Relaxed point defects in AuIn5Se8 (P-42m)

Each is one defect in a periodic cell, named by the atoms that it adds and removes. Nearby atoms may have rearranged, and its site needn't be the most stable one. Unless it was free, the lattice is the bulk crystal's, which may come from another functional.

Au in place of one In atom (Au5In19Se32, charge -2), loosely relaxed in r2SCAN+rVV10:
56
Lattice="11.5879 0 0 0 11.5879 0 0 0 11.6619" pbc="T T T"
Au 5.806 5.793 0.728
Au 11.582 11.568 0.719
Au 0.002 5.787 0.828
Au 5.828 11.552 0.877
Se 4.12 1.672 1.243
Se 9.905 1.709 1.225
Se 1.715 4.075 1.213
Se 7.502 4.06 1.177
Se 4.079 7.472 1.224
Se 9.884 7.498 1.243
Se 7.543 9.836 1.217
Se 1.732 9.879 1.176
In 2.803 0.05 2.823
In 8.712 0.004 2.767
In 0.097 2.781 2.826
In 5.743 2.988 2.822
In 3.005 5.691 2.828
In 8.691 5.746 2.757
In 0.047 8.69 2.758
In 5.786 8.666 2.763
Se 7.113 1.322 4.415
Se 10.286 4.456 4.407
Se 1.335 7.095 4.409
Se 7.109 7.086 4.436
Se 4.472 10.268 4.412
Se 10.295 10.272 4.437
Se 1.347 1.32 4.509
Se 4.476 4.449 4.507
In 8.688 2.905 5.793
In 2.891 8.694 5.791
In 8.69 8.69 5.787
Au 2.894 2.908 6.42
Se 4.592 1.204 6.994
Se 1.204 4.592 7.036
Se 10.293 1.316 7.061
Se 7.1 4.476 7.102
Se 4.479 7.09 7.06
Se 10.291 7.091 7.051
Se 1.32 10.282 7.1
Se 7.107 10.276 7.088
In 2.965 0.09 8.722
In 5.702 2.833 8.726
In 0.033 2.984 8.733
In 2.811 5.766 8.731
In 8.676 0.062 8.77
In 8.689 5.798 8.776
In 5.736 8.705 8.772
In 11.584 8.696 8.775
Se 1.448 1.48 10.232
Se 4.307 4.345 10.233
Se 7.252 1.511 10.281
Se 10.082 4.313 10.288
Se 1.478 7.3 10.287
Se 7.259 7.297 10.252
Se 4.283 10.128 10.281
Se 10.08 10.12 10.251

In in place of one Se atom (Au4In21Se31, charge +1), relaxed in r2SCAN+rVV10:
56
Lattice="11.5879 0 0 0 11.5879 0 0 0 11.6619" pbc="T T T"
Au 5.607 11.308 0.292
Au 11.468 5.697 0.626
Au 0.051 11.552 0.941
Au 5.826 5.752 0.961
Se 4.118 1.54 1.196
Se 9.926 1.681 1.185
Se 7.515 4.01 1.2
Se 1.659 4.08 1.229
Se 4.093 7.437 1.248
Se 9.87 7.491 1.227
Se 1.731 9.807 1.191
Se 7.494 9.889 1.176
In 5.767 2.893 2.765
In 11.559 2.874 2.804
In 2.881 5.789 2.832
In 8.696 5.768 2.76
In 5.812 8.715 2.752
In 11.571 8.654 2.786
In 2.84 11.534 2.8
In 8.682 11.56 2.752
Se 7.133 1.305 4.425
Se 10.295 4.503 4.446
Se 7.112 7.12 4.429
Se 4.499 10.295 4.431
Se 10.303 10.312 4.445
Se 1.269 1.279 4.456
Se 4.437 4.419 4.45
Se 1.285 7.114 4.483
In 8.739 2.885 5.825
In 8.697 8.721 5.777
In 2.879 8.756 5.829
In 2.849 2.846 5.857
Se 4.531 1.233 6.994
Se 7.098 4.508 7.024
Se 4.507 7.079 6.977
Se 10.302 7.123 7.043
Se 1.244 4.474 7.084
Se 7.123 10.319 7.089
Se 10.362 1.413 7.227
Se 1.389 10.359 7.214
In 5.826 2.847 8.63
In 2.833 5.891 8.651
In 8.65 5.889 8.721
In 5.847 8.658 8.7
In 8.704 0.05 8.798
In 11.573 8.729 8.774
In 3.064 0.02 8.988
In 11.538 3.095 9.078
Se 4.192 4.216 10.147
Se 7.149 1.436 10.277
Se 1.375 7.186 10.268
Se 7.18 7.218 10.279
Se 4.232 9.753 10.301
Se 10.178 10.212 10.295
Se 9.794 4.374 10.379
In 2.277 2.297 10.461

In in place of one Se atom (Au4In21Se31, charge +3), loosely relaxed in r2SCAN+rVV10:
56
Lattice="11.5879 0 0 0 11.5879 0 0 0 11.6619" pbc="T T T"
Au 0.004 5.76 0.876
Au 0.03 0.013 0.993
Au 5.817 5.79 0.968
Se 7.563 4.092 1.212
Se 9.903 7.497 1.216
Se 1.706 9.845 1.243
Se 7.328 9.986 1.153
Se 4.434 1.267 1.274
Se 9.874 1.686 1.257
Se 1.673 4.003 1.31
Se 4.065 7.457 1.277
In 5.774 2.991 2.739
In 8.586 11.519 2.743
In 8.713 5.829 2.805
In 5.818 8.721 2.777
In 11.553 8.68 2.83
In 11.521 2.812 2.882
In 2.876 5.834 2.878
In 2.863 11.503 2.874
Se 7.015 1.313 4.396
Se 1.289 1.238 4.512
Se 4.461 4.457 4.481
Se 10.286 4.5 4.49
Se 1.25 7.111 4.532
Se 7.071 7.092 4.46
Se 4.489 10.257 4.51
Se 10.231 10.312 4.458
In 8.602 2.893 5.696
In 2.94 2.784 5.795
In 8.664 8.686 5.795
In 2.858 8.738 5.885
Se 10.257 1.28 6.995
Se 1.408 4.46 7.088
Se 7.11 4.522 7.088
Se 4.476 7.062 7.078
Se 10.27 7.116 7.119
Se 7.08 10.289 7.125
Se 4.485 1.202 7.163
Se 1.296 10.355 7.235
In 11.167 3.227 8.41
In 5.844 2.882 8.68
In 2.86 5.894 8.81
In 8.646 5.888 8.832
In 5.791 8.665 8.774
In 8.703 11.536 8.788
In 11.545 8.694 8.851
In 2.845 0.078 8.979
Se 7.459 1.671 10.289
Se 4.328 4.282 10.29
Se 10.057 4.313 10.339
Se 4.042 9.801 10.34
Se 10.219 10.26 10.349
Se 1.417 7.242 10.365
Se 7.206 7.284 10.366
Au 5.768 11.518 10.71
In 2.759 2.215 11.02

In in place of one Se atom (Au4In21Se31, charge -1), relaxed in r2SCAN+rVV10:
56
Lattice="11.5879 0 0 0 11.5879 0 0 0 11.6619" pbc="T T T"
Au 11.297 5.539 0.188
Au 5.604 11.3 0.376
Au 0.228 0.055 0.936
Au 5.883 5.714 0.915
Se 7.615 4.01 1.191
Se 4.161 7.414 1.223
Se 9.997 7.46 1.21
Se 7.533 9.894 1.2
Se 4.259 1.627 1.321
Se 9.961 1.64 1.294
Se 1.599 4.164 1.277
Se 1.824 9.79 1.259
In 8.715 5.828 2.726
In 5.811 8.739 2.741
In 2.921 0 2.821
In 8.615 0.012 2.821
In 5.849 2.99 2.825
In 2.845 5.835 2.833
In 11.583 8.73 2.796
In 11.579 2.926 2.872
Se 7.121 7.131 4.422
Se 1.338 1.326 4.486
Se 7.042 1.314 4.488
Se 10.237 4.539 4.472
Se 4.508 4.562 4.461
Se 1.29 7.172 4.485
Se 4.523 10.27 4.467
Se 10.287 10.335 4.456
In 2.943 2.946 5.826
In 8.641 2.928 5.833
In 8.696 8.733 5.793
In 2.901 8.723 5.868
Se 4.539 1.294 6.997
Se 10.253 1.317 6.995
Se 1.28 4.548 6.968
Se 7.053 4.53 7.121
Se 4.513 7.076 7.089
Se 10.274 7.15 7.1
Se 1.357 10.32 7.137
Se 7.12 10.269 7.154
In 5.74 2.872 8.743
In 2.813 5.797 8.71
In 8.723 0.103 8.768
In 0.221 2.763 8.833
In 8.675 5.852 8.805
In 5.796 8.675 8.832
In 0.016 8.76 8.785
In 2.814 0.25 8.933
Se 9.962 4.162 10.145
Se 3.998 4.069 10.23
Se 7.192 1.464 10.291
Se 1.419 7.237 10.285
Se 7.27 7.283 10.342
Se 4.204 9.993 10.252
Se 10.288 10.354 10.286
In 1.781 1.855 11.054

In in place of one Se atom (Au4In21Se31, charge -3), relaxed in r2SCAN+rVV10:
56
Lattice="11.5879 0 0 0 11.5879 0 0 0 11.6619" pbc="T T T"
Au 5.798 5.823 0.816
Au 11.519 11.573 0.822
Au 5.871 11.487 0.946
Au 0.041 5.777 0.965
Se 1.797 4.103 1.133
Se 4.171 1.621 1.219
Se 9.897 1.797 1.171
Se 7.515 4.108 1.202
Se 9.878 7.454 1.231
Se 4.108 7.554 1.227
Se 7.601 9.78 1.183
Se 1.726 9.924 1.192
In 8.735 0.055 2.637
In 3.013 5.717 2.731
In 0.101 8.628 2.692
In 5.775 2.919 2.757
In 8.675 5.784 2.835
In 5.79 8.78 2.788
In 2.553 0.296 3.023
In 0.309 2.603 2.959
Se 7.151 1.308 4.394
Se 10.279 4.499 4.396
Se 1.379 7.068 4.403
Se 7.056 7.129 4.443
Se 10.184 10.134 4.355
Se 4.478 10.299 4.416
Se 4.564 4.505 4.453
In 0.615 0.696 5.121
In 2.669 2.671 5.394
In 8.695 2.966 5.722
In 2.972 8.678 5.728
In 8.631 8.648 5.854
Se 4.575 1.372 7.024
Se 10.325 7.087 7.042
Se 1.409 4.531 7.092
Se 7.112 4.51 7.089
Se 4.497 7.081 7.084
Se 7.101 10.304 7.115
Se 10.142 1.37 7.195
Se 1.406 10.159 7.2
In 3.037 0.127 8.728
In 0.093 3.013 8.731
In 5.707 2.951 8.752
In 8.719 5.797 8.755
In 2.822 5.863 8.818
In 5.756 8.704 8.764
In 11.522 8.667 8.841
In 8.557 0.094 8.907
Se 1.434 1.432 10.209
Se 7.277 7.279 10.232
Se 10.13 4.333 10.262
Se 4.299 4.394 10.285
Se 4.322 10.142 10.275
Se 10.044 10.14 10.285
Se 7.114 1.566 10.367
Se 1.503 7.398 10.36

In in place of one Se atom (Au4In21Se31, charge +2, atomic moments summing to 0.6 μB), loosely relaxed in r2SCAN+rVV10:
56
Lattice="11.5879 0 0 0 11.5879 0 0 0 11.6619" pbc="T T T"
Au 11.5 5.8 0.842
Au 5.831 5.759 0.948
Au 0.075 11.581 0.949
Se 4.254 1.369 1.15
Se 9.928 1.675 1.243
Se 7.538 4.03 1.222
Se 9.818 7.54 1.237
Se 1.716 9.798 1.232
Se 7.299 10.066 1.165
Se 1.634 4.091 1.29
Se 4.099 7.441 1.282
In 5.73 2.909 2.724
In 8.676 5.801 2.792
In 11.541 8.652 2.815
In 5.816 8.756 2.775
In 8.618 11.548 2.761
In 2.823 11.552 2.812
In 11.531 2.871 2.877
In 2.887 5.824 2.879
Se 7.093 1.344 4.43
Se 1.268 1.268 4.499
Se 4.453 4.422 4.469
Se 10.284 4.529 4.489
Se 1.268 7.109 4.526
Se 7.067 7.125 4.456
Se 4.468 10.31 4.463
Se 10.264 10.321 4.459
In 2.871 2.839 5.84
In 8.72 2.889 5.818
In 8.68 8.708 5.79
In 2.875 8.752 5.847
Se 4.49 7.065 7.025
Se 4.513 1.242 7.095
Se 1.286 4.429 7.147
Se 7.126 4.52 7.079
Se 10.292 7.134 7.094
Se 7.099 10.298 7.14
Se 10.356 1.357 7.189
Se 1.342 10.351 7.222
In 5.831 2.896 8.673
In 2.839 5.892 8.719
In 8.708 5.843 8.799
In 5.84 8.62 8.753
In 11.562 8.713 8.833
In 8.724 11.578 8.8
In 2.993 0.003 8.953
In 11.572 2.972 8.992
Se 4.232 4.246 10.239
Se 7.411 1.666 10.299
Se 1.415 7.223 10.326
Se 7.217 7.209 10.329
Se 4.095 9.699 10.338
Se 9.978 4.335 10.413
Se 10.188 10.22 10.352
Au 5.739 11.498 10.747
In 2.409 2.306 10.763

In in place of one Se atom (Au4In21Se31, charge -2, atomic moments summing to 0.6 μB), relaxed in r2SCAN+rVV10:
56
Lattice="11.5879 0 0 0 11.5879 0 0 0 11.6619" pbc="T T T"
Au 5.745 5.773 0.841
Au 11.531 11.573 0.788
Au 0.054 5.724 0.905
Au 5.857 11.451 0.936
Se 9.812 1.732 1.053
Se 1.707 9.874 1.122
Se 1.72 3.975 1.247
Se 7.473 4.073 1.219
Se 9.924 7.446 1.211
Se 7.584 9.729 1.154
Se 4.135 1.557 1.295
Se 4.027 7.47 1.256
In 8.677 0.022 2.614
In 0.064 8.689 2.713
In 5.786 8.68 2.741
In 5.743 2.895 2.809
In 2.888 5.687 2.806
In 8.641 5.806 2.78
In 11.54 2.665 2.859
In 2.665 0.013 2.972
Se 7.167 1.314 4.412
Se 10.241 4.574 4.399
Se 1.328 7.123 4.441
Se 7.062 7.1 4.444
Se 4.568 10.233 4.424
Se 10.255 10.28 4.365
Se 4.466 4.449 4.511
In 0.832 0.947 4.852
In 8.71 2.975 5.74
In 2.74 2.738 5.786
In 2.973 8.694 5.759
In 8.668 8.701 5.779
Se 10.322 7.129 7.031
Se 4.64 1.366 7.096
Se 10.299 1.381 7.069
Se 7.128 4.515 7.111
Se 4.522 7.107 7.102
Se 1.401 10.293 7.097
Se 7.144 10.324 7.103
Se 1.398 4.626 7.161
In 3.032 0.107 8.759
In 8.664 0.135 8.825
In 0.078 3.024 8.751
In 5.773 2.983 8.823
In 8.742 5.849 8.758
In 5.818 8.743 8.768
In 11.571 8.737 8.767
In 2.897 5.91 8.869
Se 1.448 1.459 10.216
Se 10.056 10.132 10.245
Se 7.157 1.5 10.347
Se 4.26 4.341 10.339
Se 10.1 4.331 10.271
Se 7.242 7.247 10.257
Se 1.457 7.394 10.337
Se 4.305 10.102 10.283

In in place of one Au atom (Au3In21Se32, charge +2), loosely relaxed in r2SCAN+rVV10:
56
Lattice="11.5879 0 0 0 11.5879 0 0 0 11.6619" pbc="T T T"
Au 0.041 5.754 0.85
Au 5.807 5.776 0.785
Au 5.836 11.547 0.85
Se 4.124 1.674 1.231
Se 1.764 4.043 1.209
Se 7.534 4.053 1.175
Se 4.089 7.493 1.222
Se 9.914 7.465 1.235
Se 7.54 9.816 1.209
Se 1.6 9.984 1.248
Se 10.016 1.567 1.287
In 2.953 0.034 2.845
In 5.805 2.94 2.768
In 0.06 2.963 2.839
In 2.924 5.782 2.779
In 8.653 5.778 2.768
In 5.804 8.65 2.78
In 8.612 11.527 2.834
In 11.549 8.64 2.852
Se 1.305 1.307 4.48
Se 7.082 1.327 4.454
Se 4.499 4.495 4.467
Se 10.262 4.499 4.454
Se 1.323 7.093 4.457
Se 7.095 7.081 4.468
Se 4.496 10.26 4.453
Se 10.269 10.285 4.481
In 2.903 2.914 5.828
In 8.664 2.92 5.811
In 2.908 8.68 5.827
In 8.67 8.683 5.831
Se 10.291 1.294 7.048
Se 4.509 1.303 7.078
Se 1.31 4.506 7.114
Se 7.087 4.496 7.132
Se 4.505 7.082 7.09
Se 10.282 7.074 7.077
Se 1.292 10.293 7.091
Se 7.076 10.277 7.112
In 8.604 0.112 8.726
In 11.469 2.983 8.728
In 0.044 8.629 8.734
In 2.954 11.542 8.735
In 5.767 2.921 8.826
In 2.896 5.834 8.821
In 8.661 5.82 8.825
In 5.75 8.691 8.822
Se 1.555 1.605 10.224
Se 9.981 10.025 10.224
Se 7.255 1.501 10.334
Se 4.256 4.303 10.324
Se 10.084 4.336 10.334
Se 1.468 7.304 10.332
Se 7.278 7.328 10.325
Se 4.28 10.121 10.333
In 0.004 11.58 11.57
